Relaxed structures: R-3 NiTiO3(0001) on F-43m InAs(111)A

3 cells of NiTiO3(0001) on 4 of InAs(111)A, with [01-10] along [10-1]; the film is strained by −0.9% and −0.9% in the plane and +1.0% along its normal. The learned potential PET-MAD placed the film on the substrate, for up to three pairs of terminations. DFT then relaxed up to 6 Å on each side of the interface, with the rest of the substrate held and the rest of the film rigid, and the same atoms of each slab alone.

The strained slab of R-3 NiTiO3(0001) alone (24 Ni, 72 O and 24 Ti atoms), relaxed in r2SCAN+rVV10:
120
Lattice="8.6093 0 0 -4.3047 7.4559 0 0 0 30.24" pbc="T T F"
Ni -0.002 0.01 6.62
Ni 4.302 2.495 6.62
Ni -0.002 4.98 6.62
O 5.812 1.557 7.096
O 2.735 1.657 7.096
O 0.055 1.786 7.096
O 1.508 4.042 7.096
O -1.57 4.142 7.096
O 4.36 4.272 7.096
O -2.797 6.528 7.096
O 2.735 6.627 7.096
O 0.055 6.757 7.096
Ti 2.868 0.01 7.927
Ti -1.437 2.495 7.927
Ti 2.868 4.98 7.927
Ti 5.737 0.01 8.442
Ti 1.433 2.495 8.442
Ti -2.872 4.98 8.442
O 4.231 0.726 9.309
O 1.566 0.833 9.309
O 7.11 0.957 9.309
O -0.074 3.211 9.309
O 5.871 3.318 9.309
O 2.806 3.442 9.309
O 4.231 5.696 9.309
O 1.566 5.803 9.309
O -1.499 5.927 9.309
Ni -0.002 0.01 10.281
Ni 4.302 2.495 10.281
Ni -0.002 4.981 10.281
Ni 2.867 0.01 10.731
Ni -1.437 2.495 10.731
Ni 2.867 4.981 10.731
O 0.108 1.516 11.689
O 5.551 1.646 11.688
O 2.942 1.838 11.686
O 4.412 4.002 11.689
O 1.246 4.131 11.688
O -1.363 4.324 11.686
O 0.108 6.487 11.689
O -3.058 6.617 11.688
O 2.942 6.809 11.686
Ti 5.737 0.01 12.534
Ti 1.432 2.495 12.534
Ti -2.872 4.98 12.534
Ti -0.002 0.009 13.108
Ti 4.302 2.495 13.108
Ti -0.002 4.98 13.108
O 7.096 0.666 13.954
O 4.488 0.859 13.956
O 1.321 0.989 13.955
O 2.791 3.151 13.954
O 0.184 3.345 13.956
O 5.626 3.474 13.955
O -1.513 5.636 13.954
O 4.488 5.83 13.956
O 1.321 5.96 13.955
Ni 2.867 0.009 14.874
Ni -1.438 2.495 14.874
Ni 2.867 4.98 14.874
Ni 5.737 0.009 15.367
Ni 1.432 2.495 15.367
Ni -2.872 4.98 15.367
O 2.978 1.516 16.287
O -0.189 1.646 16.287
O 5.812 1.838 16.284
O -1.327 4.002 16.287
O 4.116 4.131 16.287
O 1.507 4.324 16.284
O 2.978 6.487 16.287
O -0.189 6.617 16.287
O -2.797 6.809 16.284
Ti -0.002 0.01 17.132
Ti 4.302 2.495 17.132
Ti -0.002 4.98 17.132
Ti 2.867 0.009 17.706
Ti -1.437 2.495 17.706
Ti 2.867 4.98 17.706
O 1.356 0.666 18.552
O 7.358 0.859 18.554
O 4.191 0.989 18.553
O 5.661 3.151 18.552
O 3.053 3.345 18.554
O -0.114 3.474 18.553
O 1.356 5.636 18.552
O -1.251 5.83 18.554
O 4.191 5.96 18.553
Ni 5.736 0.009 19.48
Ni 1.431 2.494 19.48
Ni -2.873 4.979 19.48
Ni -0.003 0.01 20.022
Ni 4.302 2.495 20.022
Ni -0.003 4.98 20.022
O 5.809 1.552 20.978
O 2.733 1.663 20.978
O 0.062 1.787 20.976
O 1.504 4.037 20.978
O -1.572 4.148 20.978
O 4.367 4.273 20.976
O -2.8 6.523 20.978
O 2.733 6.633 20.978
O 0.062 6.758 20.976
Ti 2.868 0.009 21.856
Ti -1.437 2.495 21.856
Ti 2.868 4.98 21.856
Ti 5.738 0.009 22.352
Ti 1.433 2.495 22.352
Ti -2.871 4.98 22.352
O 4.25 0.658 23.204
O 1.613 0.882 23.203
O 7.044 0.973 23.202
O -0.055 3.143 23.204
O 5.918 3.368 23.203
O 2.739 3.458 23.202
O 4.25 5.629 23.204
O -1.565 5.944 23.202
O 1.613 5.853 23.203
Ni -0.002 0.009 23.611
Ni 4.303 2.495 23.611
Ni -0.002 4.98 23.611

The interface (28 As, 28 In, 24 Ni, 72 O and 24 Ti atoms), relaxed in r2SCAN+rVV10:
176
Lattice="8.6093 0 0 -4.3047 7.4559 0 0 0 56" pbc="T T F"
As 4.307 2.415 6.753
As -2.089 6.244 6.752
As 2.097 6.245 6.753
In 2.574 3.971 7.93
In 6.053 3.959 7.921
In 4.309 6.977 7.921
In 0.003 7.455 7.918
As 0 0.017 10.513
As -2.137 3.715 10.517
As 2.136 3.714 10.519
As 0 7.451 10.548
In 2.167 1.229 11.402
In 6.443 1.23 11.402
In -0.002 4.984 11.402
In 4.304 4.97 11.412
As 2.152 1.243 14.037
As 6.457 1.243 14.037
As 0 4.971 14.037
As 4.305 4.971 14.037
In 0 2.485 14.916
In 4.305 2.485 14.916
In -2.152 6.213 14.916
In 2.152 6.213 14.916
As 0 2.485 17.552
As 4.305 2.485 17.552
As -2.152 6.213 17.552
As 2.152 6.213 17.552
In 0 0 18.431
In 4.305 0 18.431
In -2.152 3.728 18.431
In 2.152 3.728 18.431
As 0 0 21.067
As 4.305 0 21.067
As -2.152 3.728 21.067
As 2.152 3.728 21.067
In 2.152 1.243 21.945
In 6.457 1.243 21.945
In 0 4.971 21.945
In 4.305 4.971 21.945
As 2.152 1.243 24.581
As 6.457 1.243 24.581
As 0 4.971 24.581
As 4.305 4.971 24.581
In -0.001 2.489 25.349
In -2.167 6.217 25.53
In 2.158 6.211 25.466
In 4.31 2.505 25.58
As 0.084 2.212 27.911
As 2.298 6.275 28.099
As -2.261 6.273 28.238
As 4.352 2.628 28.355
In 4.339 0.007 28.524
In -1.811 3.749 28.929
In 1.959 3.829 28.938
In -0.045 0.087 29.636
As 0.237 3.015 30.826
Ni -1.275 4.729 31.852
Ni 3.111 7.115 31.933
Ni 3.087 2.172 32.117
O 4.594 1.235 32.621
O 0.253 3.722 32.599
O 5.856 3.821 32.648
O 3.113 3.941 32.641
O -1.186 6.428 32.628
O 1.536 1.354 32.724
O 7.462 1.407 32.725
O 4.588 6.197 32.695
O 1.529 6.308 32.664
Ti 5.972 2.165 33.47
Ti 1.701 4.724 33.544
Ti -2.657 7.118 33.493
Ti 4.558 4.641 33.95
Ti 0.206 7.149 33.965
Ti 0.202 2.118 34.067
O 4.645 2.985 34.843
O 0.325 5.465 34.835
O 3.013 0.383 34.868
O 0.341 0.492 34.912
O 5.866 0.625 34.866
O -1.304 2.886 34.873
O 1.563 3.126 34.875
O 3.009 5.361 34.854
O -2.724 5.596 34.869
Ni 3.075 2.164 35.816
Ni -1.233 4.651 35.825
Ni 3.06 7.13 35.829
Ni 5.931 2.164 36.27
Ni 1.63 4.643 36.287
Ni -2.661 7.13 36.289
O 7.483 1.183 37.223
O 4.317 1.312 37.223
O 1.708 1.505 37.22
O 3.179 3.668 37.223
O 0.013 3.798 37.223
O 6.013 3.99 37.22
O -1.126 6.153 37.223
O 4.317 6.283 37.223
O 1.708 6.475 37.22
Ti 0.199 2.161 38.068
Ti 4.503 4.647 38.068
Ti 0.199 7.132 38.068
Ti 3.069 2.161 38.643
Ti -1.236 4.646 38.643
Ti 3.068 7.131 38.643
O 5.862 0.332 39.489
O 3.255 0.526 39.49
O 0.088 0.656 39.49
O 1.558 2.817 39.489
O -1.05 3.011 39.49
O 4.392 3.141 39.49
O -2.747 5.303 39.489
O 3.255 5.497 39.49
O 0.087 5.626 39.49
Ni 5.938 2.161 40.408
Ni 1.633 4.647 40.408
Ni -2.671 7.132 40.408
Ni 0.198 2.161 40.901
Ni 4.503 4.647 40.901
Ni 0.198 7.132 40.901
O 1.744 1.183 41.821
O 7.187 1.312 41.821
O 4.578 1.505 41.819
O 6.048 3.668 41.821
O 2.882 3.798 41.821
O 0.273 3.99 41.819
O 1.744 6.153 41.821
O -1.422 6.283 41.821
O 4.578 6.475 41.819
Ti 3.068 2.161 42.666
Ti -1.236 4.647 42.666
Ti 3.068 7.132 42.666
Ti 5.938 2.161 43.241
Ti 1.634 4.646 43.241
Ti -2.671 7.131 43.241
O 0.123 0.332 44.087
O 6.124 0.526 44.089
O 2.957 0.656 44.088
O 4.427 2.817 44.087
O 1.82 3.011 44.089
O -1.347 3.141 44.088
O 0.123 5.303 44.087
O -2.485 5.497 44.089
O 2.957 5.626 44.088
Ni 0.198 2.161 45.015
Ni 4.502 4.646 45.015
Ni 0.197 7.131 45.015
Ni 3.068 2.161 45.557
Ni -1.237 4.647 45.557
Ni 3.068 7.132 45.557
O 4.575 1.219 46.512
O 1.499 1.329 46.513
O 7.438 1.454 46.51
O 0.271 3.704 46.512
O 5.804 3.815 46.513
O 3.133 3.939 46.51
O 4.575 6.189 46.512
O 1.499 6.3 46.513
O -1.171 6.424 46.51
Ti 5.939 2.161 47.391
Ti 1.634 4.647 47.391
Ti -2.67 7.132 47.391
Ti 0.2 2.161 47.887
Ti 4.504 4.646 47.887
Ti 0.2 7.132 47.887
O 3.016 0.325 48.739
O 0.379 0.549 48.737
O 5.81 0.639 48.737
O -1.289 2.81 48.739
O 4.684 3.034 48.737
O 1.506 3.125 48.737
O 3.016 5.295 48.739
O 0.38 5.519 48.737
O -2.799 5.61 48.737
Ni 3.069 2.161 49.146
Ni -1.236 4.646 49.146
Ni 3.069 7.132 49.146
